Relaxed surfaces of Ni4SiGe (Pmn21)

Miller indices refer to the conventional cell with roughly a = 3.7 Å, b = 5.0 Å, c = 7.1 Å. A slab's termination, or an adsorbate's site, needn't be the most stable one. Unless it was free, the lattice is the bulk crystal's, which may come from another functional.

A (010) slab (6 Ge, 24 Ni and 6 Si atoms), relaxed in r2SCAN with the first 14 atoms held:
36
Lattice="3.7333 0 0 0 7.0949 0 0 0 28.6599" pbc="T T F"
Ni 0 1.469 11.594
Ni 1.867 5.643 12.028
Ni 1.867 3.113 12.65
Ge 1.867 0.805 12.92
Ge 0 4.353 13.284
Ni 0 6.661 13.554
Ni 0 2.095 14.176
Ni 1.867 5.016 14.61
Ni 1.867 0.425 15.258
Si 1.867 2.735 15.427
Si 0 6.283 15.815
Ni 0 3.972 15.984
Ni 0 1.469 16.632
Ni 1.867 5.643 17.066
Ni 1.867 5.732 7.244
Ge 0 4.436 7.566
Ge 1.867 0.89 7.754
Ni 1.867 3.198 8.015
Ni 0 6.693 8.531
Ni 0 2.036 9.141
Ni 1.867 5.07 9.637
Ni 1.867 0.463 10.169
Si 1.867 2.79 10.325
Si 0 6.265 10.717
Ni 0 3.97 10.974
Ni 1.867 3.126 17.645
Ge 1.867 0.826 17.985
Ge 0 4.307 18.397
Ni 0 6.624 18.568
Ni 0 2.06 19.153
Ni 1.867 5.062 19.738
Ni 1.867 0.367 20.25
Ni 0 3.913 20.844
Si 1.867 2.611 20.911
Si 0 6.247 20.86
Ni 0 1.378 21.477

A (010) slab (12 Ge, 48 Ni and 12 Si atoms), relaxed in r2SCAN with the first 30 atoms held:
72
Lattice="7.0949 0 0 0 7.4666 0 0 0 29.0939" pbc="T T F"
Ni 1.469 0 11.594
Ni 1.469 3.733 11.594
Ni 5.643 1.867 12.028
Ni 5.643 5.6 12.028
Ni 3.113 1.867 12.65
Ni 3.113 5.6 12.65
Ge 0.805 1.867 12.92
Ge 0.805 5.6 12.92
Ge 4.353 0 13.284
Ge 4.353 3.733 13.284
Ni 6.661 0 13.554
Ni 6.661 3.733 13.554
Ni 2.095 0 14.176
Ni 2.095 3.733 14.176
Ni 5.016 1.867 14.61
Ni 5.016 5.6 14.61
Ni 0.425 1.867 15.258
Ni 0.425 5.6 15.258
Si 2.735 1.867 15.427
Si 2.735 5.6 15.427
Si 6.283 0 15.815
Si 6.283 3.733 15.815
Ni 3.972 0 15.984
Ni 3.972 3.733 15.984
Ni 1.469 0 16.632
Ni 1.469 3.733 16.632
Ni 5.643 1.867 17.066
Ni 5.643 5.6 17.066
Ni 3.113 1.867 17.688
Ni 3.113 5.6 17.688
Ni 5.674 5.6 7.285
Ge 0.836 5.6 7.737
Ge 4.461 0.042 7.82
Ge 0.789 1.867 7.813
Ge 4.461 3.692 7.82
Ni 3.112 1.867 8.043
Ni 3.151 5.6 8.037
Ni 6.691 0.021 8.538
Ni 6.691 3.712 8.538
Ni 2 3.738 9.142
Ni 2 7.462 9.142
Ni 5.046 1.867 9.556
Ni 5.063 5.6 9.644
Ni 0.439 1.867 10.199
Ni 0.463 5.6 10.192
Si 2.761 1.867 10.347
Si 2.783 5.6 10.338
Si 6.263 3.734 10.732
Si 6.263 7.465 10.732
Ni 3.967 0.013 10.96
Ni 3.967 3.72 10.96
Ge 0.799 5.6 18.015
Ge 0.826 1.867 18.078
Ge 4.306 3.744 18.383
Ge 4.306 7.456 18.383
Ni 6.629 3.739 18.661
Ni 6.629 7.461 18.661
Ni 2.054 3.795 19.161
Ni 2.054 7.405 19.161
Ni 5.104 1.867 19.527
Ni 5.088 5.6 19.719
Ni 0.359 5.6 20.337
Ni 0.415 1.867 20.375
Ni 3.936 0.009 20.816
Ni 3.936 3.724 20.816
Si 2.647 5.6 20.837
Si 6.269 3.74 21.005
Si 6.269 7.459 21.005
Si 2.748 1.867 21.303
Ni 1.455 3.741 21.521
Ni 1.455 7.459 21.521
Ni 5.231 1.867 21.839

A (120) slab (10 Ge, 40 Ni and 10 Si atoms), relaxed in r2SCAN:
60
Lattice="7.0949 0 0 0 9.0073 0 0 0 23.0746" pbc="T T F"
Ge 2.695 7.56 6.833
Si 0.873 3.092 7.035
Ni 1.431 0.815 7.165
Ni 2.123 5.229 7.189
Ni 3.114 2.848 7.293
Ni 0.434 7.286 7.251
Ge 6.248 0.207 7.459
Si 4.407 4.695 7.632
Ni 6.693 4.904 7.582
Ni 3.95 0.33 7.658
Ni 5.706 2.562 7.671
Ni 4.951 6.982 7.674
Ge 2.71 1.585 9.15
Si 0.851 6.116 9.062
Ni 1.456 3.863 9.194
Ni 2.049 8.277 9.165
Ni 0.384 1.401 9.316
Ni 3.16 5.972 9.269
Ni 4.003 3.52 9.611
Ni 6.633 7.99 9.584
Ni 5.65 5.666 9.74
Si 4.334 7.913 9.695
Ni 5.01 1.155 9.83
Ge 6.308 3.366 9.808
Si 0.798 0.155 11.158
Ge 2.744 4.698 11.193
Ni 1.425 6.904 11.177
Ni 3.112 0.075 11.325
Ni 2.081 2.392 11.281
Ni 0.447 4.465 11.483
Ni 3.994 6.644 11.592
Ni 6.66 2.026 11.75
Ni 5.629 8.716 11.793
Si 4.345 1.946 11.917
Ni 4.973 4.204 11.898
Ge 6.291 6.41 11.882
Ni 1.463 0.946 13.245
Ni 2.102 5.442 13.334
Ge 2.76 7.743 13.267
Si 0.787 3.196 13.38
Ni 3.085 3.118 13.49
Ni 0.456 7.588 13.464
Ni 3.932 0.7 13.759
Ni 6.708 5.136 13.806
Ge 6.257 0.516 13.925
Ni 5.596 2.831 13.91
Ni 5.004 7.245 13.881
Si 4.399 4.992 14.012
Ni 0.402 1.771 15.416
Ni 1.404 4.126 15.401
Si 0.86 6.413 15.443
Ni 2.159 8.546 15.403
Ni 3.146 6.205 15.493
Ge 2.701 1.894 15.616
Ni 3.981 3.823 15.823
Ni 6.662 8.261 15.781
Ni 4.978 1.286 15.91
Ni 5.67 5.879 15.885
Si 4.42 8.016 16.04
Ge 6.242 3.548 16.242

A (103) slab (12 Ge, 48 Ni and 12 Si atoms), relaxed in r2SCAN with the first 24 atoms held:
72
Lattice="5.038 0 0 0 13.258 0 0 0 24.4985" pbc="T T F"
Ni 1.445 6.151 10.986
Ni 3.593 12.78 10.986
Ge 2.337 1.789 11.077
Ni 2.971 4.029 11.125
Ge 2.701 8.418 11.077
Ni 2.067 10.658 11.125
Ni 4.675 1.993 11.398
Si 0.194 4.232 11.444
Ni 0.363 8.622 11.398
Si 4.844 10.861 11.444
Ni 4.027 6.486 11.515
Ni 1.011 13.115 11.515
Ni 1.445 2.997 12.984
Ni 3.593 9.626 12.984
Ni 2.971 0.876 13.123
Ge 2.701 5.264 13.075
Ni 2.067 7.505 13.123
Ge 2.337 11.893 13.075
Si 0.194 1.078 13.442
Ni 0.363 5.468 13.396
Si 4.844 7.707 13.442
Ni 4.675 12.097 13.396
Ni 4.027 3.332 13.513
Ni 1.011 9.961 13.513
Ge 2.727 1.337 6.927
Ge 2.311 7.966 6.927
Ni 2.076 3.6 7.173
Ni 3.56 5.78 7.211
Ni 2.962 10.229 7.173
Ni 1.478 12.409 7.211
Ni 0.356 1.635 7.399
Si 4.862 3.92 7.393
Ni 4.682 8.264 7.399
Si 0.176 10.549 7.393
Ni 0.969 6.105 7.54
Ni 4.069 12.734 7.54
Ni 3.584 2.659 8.965
Ni 1.454 9.288 8.965
Ni 2.06 0.577 9.143
Ge 2.317 4.926 9.063
Ni 2.978 7.206 9.143
Ge 2.721 11.555 9.063
Si 4.827 0.746 9.408
Ni 4.664 5.124 9.436
Si 0.211 7.375 9.408
Ni 0.374 11.753 9.436
Ni 0.988 2.989 9.529
Ni 4.049 9.618 9.529
Ni 3.584 6.499 14.973
Ni 1.454 13.128 14.973
Ge 2.727 2.134 15.109
Ni 2.094 4.415 15.141
Ge 2.311 8.763 15.109
Ni 2.944 11.044 15.141
Ni 0.393 2.318 15.309
Ni 4.645 8.947 15.309
Ni 4 0.165 15.517
Si 4.839 4.575 15.469
Ni 1.038 6.794 15.517
Si 0.199 11.204 15.469
Ni 3.535 3.378 16.984
Ni 1.503 10.007 16.984
Ni 2.106 1.22 17.138
Ni 2.932 7.849 17.138
Ni 0.977 3.61 17.283
Ni 4.634 5.874 17.326
Ni 4.061 10.239 17.283
Ni 0.404 12.503 17.326
Si 4.832 1.482 17.374
Ge 2.275 5.56 17.367
Si 0.206 8.111 17.374
Ge 2.763 12.189 17.367

A (011) slab (6 Ge, 24 Ni and 6 Si atoms), relaxed in r2SCAN with the first 12 atoms held:
36
Lattice="3.7333 0 0 0 8.7017 0 0 0 25.4921" pbc="T T F"
Ge 1.867 7.843 11.098
Ni 0 0.921 11.375
Ni 1.867 5.486 11.677
Ni 0 3.498 11.762
Si 1.867 2.167 12.025
Ni 0 7.199 12.332
Ni 1.867 0.185 13.225
Ge 0 5.161 13.449
Ni 1.867 3.784 13.649
Ni 0 1.832 13.74
Ni 1.867 6.47 14.145
Si 0 8.2 14.394
Ge 1.867 4.839 6.969
Ni 0 6.543 7.4
Ni 0 0.402 7.65
Ni 1.867 2.575 7.716
Si 1.867 7.861 7.68
Ni 0 4.273 8.285
Ni 1.867 5.951 9.121
Ge 0 2.143 9.168
Ni 1.867 0.719 9.431
Ni 0 7.564 9.657
Ni 1.867 3.518 10.087
Si 0 5.26 10.293
Ge 1.867 2.051 15.181
Ni 0 3.864 15.442
Ni 1.867 8.386 15.782
Ni 0 6.595 15.995
Ni 0 1.277 16.345
Si 1.867 5.22 16.285
Ni 1.867 3.162 17.218
Ni 0 4.811 17.733
Ni 1.867 6.859 17.784
Ge 0 8.127 18.027
Ni 1.867 0.891 18.08
Si 0 2.538 18.263
